Computed properties of CaCuTiH6 (F-43m)

CaCuTiH6 was derived from SrCuTiH6 (F-43m; itself a randomly generated crystal) by replacing Sr by Ca.

How was it computed?
PBEsol: plane-wave DFT (GPAW), gave the structure
PET-OMat-S: machine-learned potential, relaxed for itself

Computing times, on virtual CPUs of a shared Intel Xeon server
Method | k-points | One run
PBEsol (GPAW) | 8×8×8 | 80 s on 2 CPUs
PET-OMat-S | n/a | under 1 s on 1 CPU
One run is the wall time to compute the 9-atom cell from scratch, at fixed geometry with those k-points, plus any analysis of its bands, orbitals and charges, which differs between methods.

A machine-learned potential finds that this structure, once disturbed, distorts and gains at least 210 meV per atom. Bulk CaCuTiH6 was computed with parallel spins. At its relaxed geometry under PBEsol, one antiparallel start ends about 35 meV per magnetic atom higher, and no other order was tried.

Where are the atoms?
The crystal is cubic (F-43m). Its primitive cell in POSCAR format:
CaCuTiH6
1.0
0 3.6246 3.6246
3.6246 0 3.6246
3.6246 3.6246 0
H Ti Cu Ca
6 1 1 1
Direct
0.5086 0.9914 0.5086
0.9914 0.9914 0.5086
0.5086 0.9914 0.9914
0.5086 0.5086 0.9914
0.9914 0.5086 0.5086
0.9914 0.5086 0.9914
0.25 0.25 0.25
0.75 0.75 0.75
0.5 0.5 0.5

What does the calculation predict?
Property | PBEsol | PET-OMat-S
Formation energy (eV/atom) | −0.037 | −0.058
Spin moment per atom (μB) | 0.12 | n/a
Volume per atom (Å³) | 10.58 | 10.98
Bulk modulus (GPa) | n/a | 59

It has no band gap in PBEsol.

What is known of its stability?
At 0 K, PET-OMat-S finds it unstable, with imaginary vibration at the zone centre (down to 281i cm⁻¹).